Ra2Sn (Fm-3m)

The starting structure is a guess, made by putting other elements into another crystal's structure, with its cell estimated from like compounds, by learned potentials and a fit to DFT's volumes.

Method
Our DFT code relaxed the cell in r2SCAN, with our DFT code's soft PAW datasets, plane waves to 540 eV, Gaussian smearing of 0.1 eV. That geometry also served for SCAN+rVV10 (VASP). A copy was also relaxed with PBEsol (our DFT code) and the machine-learned potential PET-MAD-S 1.6.

Computing times, on virtual CPUs of a shared AMD EPYC server
Method | k-points | One run
r2SCAN (our DFT code) | 7×7×7 | 22 s on 1 CPU
r2SCAN (VASP) | 7×7×7 | not given
PBEsol (our DFT code) | 7×7×7 | 16 s on 1 CPU
r2SCAN+SOC (our DFT code) | 7×7×7 | 49 s on 1 CPU
SCAN+rVV10 (VASP) | 7×7×7 | not given
HSE06 (our DFT code) | 4×4×4 | 32 s on 2 CPUs
PET-MAD-S 1.6 | n/a | under 1 s on 1 CPU
One run is the wall time to compute the 3-atom cell from scratch, at fixed geometry with those k-points, plus any analysis of its bands, orbitals and charges, which differs between methods.

Spin-orbit coupling is left out of the properties listed below, though the crystal holds Ra. The Fermi velocity is from interpolated bands, which at times puts it 10 to 20% too low. SCAN+rVV10 is the meta-GGA SCAN with nonlocal correlation for dispersion forces. SCAN+rVV10 typically makes a semiconductor's gap 0.8 eV too narrow. The density of states is a broadened average over interpolated bands, and can be 20% or more from the value at the Fermi level itself.

Properties
Property | r2SCAN | PBEsol | PET-MAD-S 1.6 | SCAN+rVV10
Band gap (eV) | 0.19 | 0.00 | n/a | 0.00
Formation energy (eV/atom) | −0.596 | −0.448 | −0.567 | n/a
Volume per atom (Å³) | 54.04 | 50.78 | 51.98 | n/a
Bulk modulus (GPa) | n/a | 18 | 20 | n/a
Density of states at E_F (states/eV per atom) | n/a | 0.40 | n/a | 0.24
Shear modulus (GPa) | n/a | 10 | 13 | n/a
Debye temperature from elasticity (K) | n/a | 111 | 131 | n/a
Highest phonon at Γ (cm⁻¹) | n/a | 87 | 80 | n/a
Mean Fermi velocity (10⁵ m/s) | n/a | 1.9 | n/a | 1.8

Stability
At 0 K, PBEsol finds no imaginary vibration at the zone centre.

Structure
data_Ra2Sn
_symmetry_space_group_name_H-M 'Fm-3m'
_symmetry_Int_Tables_number 225
_cell_length_a 8.656
_cell_length_b 8.656
_cell_length_c 8.656
_cell_angle_alpha 90
_cell_angle_beta 90
_cell_angle_gamma 90
loop_
_atom_site_label
_atom_site_fract_x
_atom_site_fract_y
_atom_site_fract_z
Sn1 0 0 0
Ra1 0.25 0.25 0.25